Relaxed structures: amorphous Zr42Ti30Hf28 oxide

A learned potential made each cell by melting and quenching, and DFT then relaxed it at 0 K.

A cell of the glass, with its volume free (Hf9O66Ti10Zr14), relaxed in r2SCAN+rVV10:
99
Lattice="10.6773 0 0 0 10.6773 0 0 0 10.6773" pbc="T T T"
O 0.52 0.005 0.213
Ti 5.025 5.078 0.371
O 5.522 3.138 0.475
O 4.131 6.867 0.465
Zr 7.588 3.069 0.611
O 9.428 1.929 0.697
Hf 7.058 10.057 0.687
Ti 4.856 1.379 0.947
Zr 0.181 6.371 0.92
O 6.657 8.021 0.874
O 0.719 8.297 0.897
O 4.992 10.056 1.103
O 1.251 3.608 1.28
O 6.833 1.287 1.406
O 8.886 6.741 1.509
O 3.95 4.573 1.835
Zr 4.439 8.308 1.921
Ti 1.248 9.764 2.001
O 6.058 5.814 2.057
O 8.717 3.796 2.246
O 3.821 1.588 2.284
O 8.167 9.517 2.303
Zr 10.513 2.196 2.367
O 1.364 0.909 2.532
O 1.169 6.115 2.531
O 2.844 9.203 2.633
Hf 7.411 7.495 2.778
Hf 2.24 4.583 3.037
O 0.141 9.333 3.299
Ti 5.096 4.962 3.37
O 5.735 8.553 3.491
O 9.506 1.057 3.688
O 3.833 6.287 3.708
O 1.043 3.072 3.868
Ti 8.081 4.366 3.857
Ti 9.162 9.797 3.87
O 3.813 3.485 3.989
Hf 2.745 1.438 4.099
O 6.328 3.63 4.059
O 7.166 6.004 4.256
O 8.647 8.054 4.325
O 9.61 5.445 4.438
O 4.623 0.806 4.742
O 7.461 10.609 4.796
O 8.922 3.237 5.024
O 1.768 5.178 5.041
O 1.674 0.328 5.376
Zr 5.732 9.807 5.388
Hf 0.108 4.133 5.522
Zr 5.05 2.812 5.61
Zr 3.113 6.653 5.635
O 1.859 8.122 5.552
Zr 8.757 1.307 5.706
Zr 8.653 6.662 5.832
O 9.791 10.105 5.82
O 2.972 2.402 5.989
O 4.497 4.859 6.131
O 4.831 7.879 6.081
O 6.902 2.123 6.218
O 0.065 2.274 6.511
O 7.212 8.673 6.588
Hf 0.976 9.549 6.552
O 10.124 5.284 7.001
O 7.182 6.056 7.028
O 9.9 7.829 7.018
Ti 1.744 1.857 7.228
O 5.3 0.097 7.269
Ti 6.019 7.388 7.515
O 2.598 6.05 7.622
O 8.379 0.642 7.703
O 2.394 0.174 7.818
O 5.063 2.989 7.799
Ti 3.981 4.57 7.897
Zr 8.681 9.216 8.03
O 2.383 3.455 8.116
Zr 6.54 1.619 8.186
O 1.518 8.205 8.271
Hf 0.236 6.491 8.401
O 10.579 10.19 8.389
O 4.978 6.057 8.638
O 4.644 8.529 8.603
O 7.267 7.954 8.942
Hf 4.036 10.385 8.957
O 0.741 2.103 9.135
Hf 3.25 7.221 9.31
O 7.985 2.499 9.395
Zr 9.707 1.138 9.523
O 9.875 7.951 9.549
O 5.819 0.48 9.752
O 3.626 4.485 9.924
O 9.687 5.514 9.879
Ti 0.82 9.197 9.872
O 1.501 6.227 10.028
O 8.462 10.173 9.983
O 3.437 1.426 10.24
Zr 2.205 3.006 10.203
O 2.753 9.16 10.181
Zr 8.03 6.675 10.3
O 6.921 5.025 10.502

A cell of the glass, with its volume free (Hf10O68Ti10Zr14), relaxed in r2SCAN+rVV10:
102
Lattice="10.6666 0 0 0 10.6666 0 0 0 10.6666" pbc="T T T"
Hf 6.061 1.134 0.014
O 0.943 6.286 0.053
Zr 10.126 1.979 0.312
O 3.01 4.362 0.308
O 2.576 8.986 0.265
O 6.4 7.362 0.423
Ti 1.213 4.632 0.505
O 4.604 2.4 0.622
O 6.005 4.657 0.611
O 7.909 1.874 1.012
O 1.568 1.83 1.084
O 8.303 9.163 1.285
O 8.077 5.666 1.517
O 3.994 7.087 1.599
O 10.018 0.508 1.692
O 9.948 3.497 1.835
O 6.131 0.297 1.906
Hf 3.129 2.933 2.009
Zr 7.899 3.677 2.18
Zr 5.739 6.232 2.174
Hf 8.852 7.444 2.2
O 3.33 10.609 2.244
O 1.572 4.33 2.277
Ti 3.345 8.635 2.294
Zr 8.016 0.271 2.524
Hf 1.255 0.372 2.512
O 1.334 8.96 2.505
O 10.565 6.465 2.669
O 4.721 2.307 3.122
O 6.285 4.441 3.23
O 3.733 4.575 3.328
O 7.22 7.38 3.288
O 4.924 8.995 3.412
O 2.163 1.903 3.562
Hf 0.067 4.467 3.598
Hf 4.785 0.33 3.709
O 7.994 2.055 3.652
O 9.667 8.605 3.736
Ti 0.834 7.663 3.758
O 2.747 7.707 3.927
O 8.751 4.712 3.991
O 5.042 6.649 4.129
O 0.108 0.362 4.235
Ti 5.117 3.606 4.44
O 6.943 10.411 4.366
Ti 3.39 5.939 4.541
O 1.323 5.784 4.656
O 0.292 3.154 4.984
Hf 6.281 8.197 4.953
O 3.146 10.549 5.016
O 5.286 1.704 5.339
Zr 1.401 1.606 5.459
Zr 9.938 9.669 5.51
Hf 7.473 1.738 5.603
O 0.845 8.283 5.596
O 6.569 3.643 5.664
O 4.285 4.84 5.771
Hf 8.053 5.029 5.873
O 9.703 6.391 6.059
O 6.678 6.468 6.199
O 8.113 8.728 6.16
O 4.796 8.329 6.341
Zr 2.834 9.099 6.388
O 8.928 0.553 6.497
O 2.961 2.566 6.492
O 2.767 6.797 6.519
O 8.69 3.189 6.62
Ti 0.909 6.267 6.591
O 0.912 10.564 6.632
O 6.505 0.589 7.14
Zr 4.664 1.607 7.369
O 0.804 4.663 7.447
Zr 4.765 6.259 7.378
O 0.586 2.187 7.489
O 3.741 10.614 7.628
Zr 9.064 7.431 7.815
Ti 7.708 10.074 7.808
Ti 2.151 3.291 8.038
O 8.54 5.413 8.066
O 9.591 9.483 8.121
Ti 10.558 0.508 8.194
O 0.422 7.162 8.154
Zr 9.716 3.614 8.302
O 3.474 4.567 8.253
O 7.162 8.337 8.419
O 2.128 9.069 8.388
O 5.95 5.221 8.745
O 9.308 1.663 9.044
O 3.148 2.088 9.039
O 5.771 2.398 8.963
O 3.969 7.052 9.026
Zr 2.187 7.507 9.642
Zr 2.888 10.577 9.607
O 0.77 0.449 9.736
O 7.412 10.461 9.661
O 0.646 3.457 9.794
Hf 4.668 3.914 9.842
Zr 7.539 5.516 10.049
O 8.761 7.293 10.017
O 4.77 10.461 10.139
O 8.722 3.909 10.152
Ti 7.416 8.606 10.324

A cell of the glass, with its volume free (Hf9O66Ti10Zr14), relaxed in r2SCAN+rVV10:
99
Lattice="10.6792 0 0 0 10.6792 0 0 0 10.6792" pbc="T T T"
Ti 4.626 1.406 0.154
O 9.542 0.301 0.411
Hf 7.814 4.788 0.377
Zr 10.495 6.85 0.731
O 2.964 1.43 0.786
O 5.9 4.833 0.855
O 3.873 9.26 1.029
O 3.039 4.45 1.095
Zr 4.475 5.958 1.336
O 5.852 0.918 1.474
O 1.018 2.804 1.48
Ti 5.714 9.186 1.5
O 8.057 9.264 1.715
O 8.36 6.42 1.804
O 5.88 7.453 1.81
Ti 2.026 8.659 1.834
O 1.287 10.362 1.755
O 8.015 3.589 1.95
O 10.413 5.251 2.051
O 0.029 8.307 2.144
O 2.118 6.738 2.272
Hf 9.891 10.247 2.45
Ti 1.915 1.394 2.536
Zr 1.529 4.584 2.591
Zr 6.831 2.118 2.859
O 8.689 1.166 3.011
O 3.439 0.737 3.296
O 5.535 3.509 3.349
Zr 7.794 7.802 3.315
Zr 8.814 4.849 3.441
O 4.128 5.695 3.384
O 3.082 8.796 3.463
O 6.038 9.254 3.469
O 0.385 0.887 3.599
O 2.258 2.947 3.673
O 10.456 3.723 4.09
O 7.007 5.977 4.123
O 8.978 9.255 4.225
Ti 9.78 2.01 4.41
O 9.471 6.5 4.439
Zr 2.963 7.031 4.38
Zr 4.604 10.352 4.382
O 5.977 1.208 4.558
O 7.988 3.152 4.59
O 1.616 5.417 4.589
Hf 5.405 4.862 4.708
Hf 1.839 3.447 5.582
O 8.875 1.048 5.655
O 4.641 6.811 5.712
O 1.566 7.668 5.761
O 3.748 4.093 5.857
O 0.454 1.975 5.969
Zr 0.047 6.298 6.004
O 3.653 9.742 6.028
Hf 7.08 1.88 6.145
O 0.696 10.157 6.274
O 6.159 3.909 6.496
Zr 9.093 9.886 6.461
O 7.024 10.456 6.527
O 9.624 7.948 6.748
O 0.565 4.465 6.763
Ti 2.141 9.159 6.807
O 2.654 2.128 7.129
O 9.071 5.421 7.407
Ti 1.02 1.052 7.46
Ti 5.07 6.98 7.517
O 5.548 1.654 7.561
O 8.321 2.774 7.696
Hf 4.253 3.319 7.713
Ti 7.477 4.467 7.711
O 6.872 6.613 7.777
O 9.923 0.418 8.02
O 2.864 7.763 7.997
O 4.329 5.473 8.169
O 0.503 6.512 8.287
O 5.07 8.681 8.324
Hf 8.779 7.311 8.446
O 8.01 9.193 8.412
O 2.107 10.223 8.405
Zr 6.192 10.39 8.381
O 2.313 4.211 8.688
Zr 10.554 4.525 8.754
O 0.591 2.328 9.069
Hf 2.422 6.176 9.176
O 6.832 4.317 9.296
Hf 9.256 1.638 9.495
O 4.48 0.148 9.579
O 7.464 0.727 9.638
Zr 3.374 9.042 9.652
O 4.229 2.863 9.783
O 9.151 5.92 9.943
O 9.239 3.497 10.157
O 9.437 8.288 10.221
O 3.922 6.957 10.315
O 0.972 5.232 10.447
Zr 2.176 3.13 10.479
O 6.412 9.246 10.474
Ti 8.257 9.671 10.526
O 1.656 8.046 10.639

A cell of the glass, with its volume free (Hf9O66Ti10Zr14), relaxed in r2SCAN+rVV10:
99
Lattice="10.6565 0 0 0 10.6565 0 0 0 10.6565" pbc="T T T"
O 4.465 2.798 0.169
O 8.904 8.815 0.453
O 9.033 3.449 0.801
O 10.347 6.24 0.874
Ti 2.228 9.762 0.921
O 6.251 9.922 0.938
O 7.134 5.595 0.961
Hf 8.156 10.622 0.995
Zr 0.288 1.664 1.085
O 0.865 3.678 1.288
Ti 0.061 7.938 1.337
O 3.325 4.839 1.392
Zr 5.044 5.919 1.543
O 4.991 7.899 1.458
O 0.504 10.142 1.749
O 3.62 10.435 1.849
O 1.842 8.057 2.079
O 9.379 1.121 2.381
Hf 8.08 4.286 2.4
O 6.776 2.596 2.624
O 1.617 1.706 2.783
Zr 2.082 3.867 2.832
Hf 5.679 9.428 2.849
O 9.9 8.311 3.02
O 7.607 10.328 2.967
O 6.106 4.856 3.065
O 1.717 5.816 3.482
O 4.363 6.488 3.542
O 3.772 2.838 3.589
O 8.33 5.967 3.654
O 6.832 8.074 3.742
Zr 10.477 10.286 3.727
Zr 3.124 0.564 3.772
Ti 2.883 7.519 3.761
Ti 5.483 3.275 3.891
O 3.863 9.059 3.917
O 5.35 0.492 4.003
Hf 7.819 1.406 3.986
O 8.811 3.286 4.043
O 0.735 3.79 4.478
Ti 9.019 7.556 4.462
O 1.568 10.166 4.477
Zr 6.353 6.359 4.575
O 9.693 1.109 5.066
O 6.457 2.497 5.243
Ti 1.222 5.508 5.271
O 9.427 9.287 5.319
O 5.331 4.631 5.445
O 10.321 6.663 5.381
O 2.475 7.013 5.556
O 7.359 0.313 5.727
O 3.629 1.167 5.727
Zr 9.977 3.105 5.859
Ti 5.484 0.541 6.043
O 2.723 4.526 5.951
O 5.245 7.342 5.967
O 7.89 7.128 6.058
O 8.315 4.396 6.5
Ti 8.99 10.652 6.636
Hf 4.014 5.934 6.749
O 0.228 4.725 6.822
O 1.079 2.115 6.87
Zr 3.027 2.723 6.873
O 5.416 9.697 6.901
Zr 6.443 3.757 7.02
Hf 9.42 6.055 7.257
Hf 6.547 8.052 7.423
O 5.448 1.891 7.471
O 8.904 1.925 7.489
O 6.178 5.801 7.681
O 7.986 9.528 7.818
O 4.24 4.185 7.945
O 10.332 10.335 7.945
O 0.058 7.521 8.039
O 2.249 10.111 8.079
O 3.3 6.892 8.258
Zr 1.971 8.281 8.634
Hf 1.144 1.029 8.658
O 8.249 7.133 8.677
O 2.838 2.316 8.817
O 6.884 3.597 9.067
Zr 9.479 8.817 9.132
O 9.216 4.832 9.168
O 5.981 7.879 9.373
Zr 8.74 2.533 9.486
O 4.803 10.504 9.527
Zr 5.395 1.684 9.563
Zr 7.024 5.675 9.611
O 0.166 2.706 9.704
O 1.572 5.073 9.703
Hf 3.436 4.249 9.936
O 4.986 5.527 10.186
O 9.618 0.677 10.325
O 7.243 1.326 10.333
O 0.675 8.628 10.285
O 3.159 8.666 10.354
Ti 5.038 8.978 10.446
Ti 0.033 4.679 10.464
O 1.749 0.67 10.616

A cell of the glass, with its volume free (Hf10O68Ti10Zr14), relaxed in r2SCAN+rVV10:
102
Lattice="10.605 0 0 0 10.605 0 0 0 10.605" pbc="T T T"
O 7.553 5.297 0.126
O 9.08 1.783 0.163
Zr 1.806 3.785 0.436
O 0.902 1.136 0.625
Hf 9.727 10.417 0.582
O 10.542 6.9 0.693
O 10.429 4.185 0.901
O 4.538 5 1.071
O 6.002 0.142 1.18
O 3.345 0.175 1.283
Zr 6.377 4.3 1.39
O 4.716 8.123 1.636
Zr 6.895 7.912 1.721
O 8.584 9.009 1.664
O 3.135 2.842 1.787
O 0.506 9.634 1.941
Hf 9.504 2.759 2.003
Ti 0.032 5.851 2.124
O 7.447 2.747 2.257
O 9.128 0.748 2.401
O 1.66 4.884 2.389
Ti 4.546 9.807 2.366
O 6.525 6.122 2.54
Zr 1.706 0.463 2.704
Ti 3.406 4.298 2.884
Zr 7.188 0.735 3.047
O 9.157 6.815 2.981
O 0.582 2.2 3.067
O 1.058 7.378 3.12
O 6.253 9.286 3.284
O 5.109 1.05 3.418
O 9.622 4.282 3.391
O 3.707 6.194 3.445
Hf 9.966 8.753 3.383
O 3.083 9.382 3.408
O 5.135 3.944 3.589
Ti 2.644 7.6 3.962
Zr 5.593 5.977 4.418
O 0.682 10.02 4.38
O 2.78 3.585 4.512
O 8.285 9.931 4.466
O 2.547 1.068 4.604
Zr 0.68 3.454 4.698
O 7.742 1.724 4.841
Hf 8.965 5.864 4.827
Zr 4.325 2.113 4.929
O 7.255 4.73 4.864
O 0.449 5.461 4.949
O 7.185 7.214 5.068
O 4.677 7.919 5.103
O 9.801 7.846 5.247
Hf 6.376 9.03 5.397
O 2.161 7.259 5.684
O 10.581 1.656 5.812
O 5.37 0.27 5.893
Ti 8.917 0.395 5.931
Hf 1.484 0.152 6.101
Zr 7.465 3.245 6.151
O 9.462 3.854 6.152
O 4.532 5.668 6.213
O 5.459 3.137 6.404
O 10.221 9.993 6.728
O 1.384 3.748 6.816
Zr 0.799 5.968 6.891
O 9.205 6.23 6.868
O 2.96 9.526 6.896
O 7.805 9.499 6.899
O 3.356 1.551 6.956
Ti 9.399 8.208 7.037
Zr 3.746 7.502 7.056
O 8.369 1.548 7.388
Ti 4.425 0.001 7.479
O 5.391 8.834 7.495
Zr 10.302 2.758 7.736
Ti 5.187 4.83 7.667
O 7.013 4.794 7.725
O 0.388 7.891 7.827
O 2.368 6.4 8.051
O 1.143 1.065 8.15
Ti 2.569 2.822 8.18
O 3.894 3.926 8.542
O 4.914 6.415 8.663
O 8.32 7.635 8.656
O 5.907 0.515 8.863
O 8.762 3.462 8.86
O 10.533 5.63 8.876
Hf 6.945 9.072 8.885
Hf 8.537 5.555 8.951
O 1.018 3.346 9.186
O 3.573 10.526 9.261
Zr 7.644 1.768 9.435
Hf 1.13 7.251 9.693
O 8.278 10.334 9.669
Ti 1.776 0.289 9.785
O 0.56 9.523 9.908
O 2.947 2.143 9.953
O 2.918 8.126 10.007
O 6.067 2.691 10.447
O 6.294 7.958 10.405
O 2.335 5.68 10.529
Hf 4.678 1.141 10.559
Zr 4.189 6.775 10.577

A cell of the glass, with its volume free (Hf9O66Ti10Zr14), relaxed in r2SCAN+rVV10:
99
Lattice="10.7072 0 0 0 10.7072 0 0 0 10.7072" pbc="T T T"
O 3.542 7.641 0.208
O 10.641 0.401 0.334
Ti 6.469 1.18 0.275
O 7.269 10.195 0.376
O 7.653 2.587 0.536
Hf 1.561 6.868 0.538
Hf 6.072 4.168 0.57
O 8.065 5.201 0.906
Zr 3.944 9.72 0.926
Ti 8.961 6.724 1.543
O 0.888 8.503 1.491
O 5.271 0.443 1.643
O 10.458 3.177 1.582
Zr 1.72 3.876 1.646
O 10.607 5.979 1.688
O 2.768 5.702 1.817
O 5.338 8.478 2
O 5.745 5.425 2.101
Zr 9.955 1.243 2.205
O 5.434 2.948 2.239
O 8.392 8.388 2.226
O 8.15 0.694 2.522
O 2.572 2.399 2.535
Hf 6.865 9.848 2.511
Zr 4.358 6.791 2.556
O 2.966 10.224 2.577
Hf 9.689 4.405 3.173
Zr 4.134 1.386 3.31
O 8.499 6.111 3.275
O 0.397 0.075 3.393
O 7.925 3.466 3.615
O 1.006 4.571 3.566
Zr 1.449 8.999 3.559
Zr 5.997 4.159 3.813
O 3.049 7.706 3.931
O 10.154 2.353 4.026
O 5.472 10.57 4.041
Ti 8.703 7.843 4.117
O 10.462 7.954 4.115
O 4.967 5.966 4.323
O 7.613 9.332 4.384
O 4.746 2.786 4.729
O 2.908 1.107 5.097
Hf 0.755 1.055 5.203
O 9.709 4.777 5.272
O 7.185 1.206 5.614
Zr 8.588 2.567 5.554
Zr 1.198 4.86 5.561
O 7.977 6.915 5.615
Ti 6.388 10.33 5.616
O 1.257 9.68 5.67
O 6.724 4.283 5.77
O 3.223 4.724 5.755
Zr 3.814 6.771 5.805
O 5.355 8.196 5.813
O 1.371 2.888 5.973
O 1.789 6.834 6.119
O 9.888 1.255 6.348
Hf 3.399 2.719 6.31
Ti 9.23 5.978 6.769
Ti 6.672 7.623 6.875
O 7.496 9.24 6.927
O 10.033 7.508 7.103
O 5.359 10.643 7.202
Hf 1.117 8.416 7.295
O 8.215 3.381 7.431
O 0.183 5.108 7.395
Ti 6.368 4.346 7.486
O 5.125 6.014 7.452
O 4.923 3.218 7.712
O 3.204 8.333 7.822
O 7.695 6.1 7.89
O 2.946 1.346 8.107
O 2.404 3.894 8.183
Hf 3.823 10.226 8.352
O 0.768 10.099 8.499
O 5.946 8.193 8.633
Ti 0.706 4.242 8.911
Zr 7.038 9.962 8.858
O 10.645 2.507 9.019
O 7.25 1.254 9.133
O 8.948 9.595 9.061
Zr 8.587 2.798 9.325
Ti 3.738 3.21 9.396
O 6.974 4.173 9.38
Hf 4.687 6.796 9.365
O 9.502 4.738 9.466
O 0.941 7.688 9.477
Zr 1.323 1.068 9.592
Ti 8.096 5.895 9.797
O 5.109 10.34 9.867
O 4.286 4.818 10.103
Zr 10.388 9.168 10.195
O 2.645 10.34 10.218
O 5.114 2.411 10.375
O 1.334 5.015 10.436
O 6.27 6.343 10.365
O 9.046 7.358 10.442
O 2.337 2.616 10.549
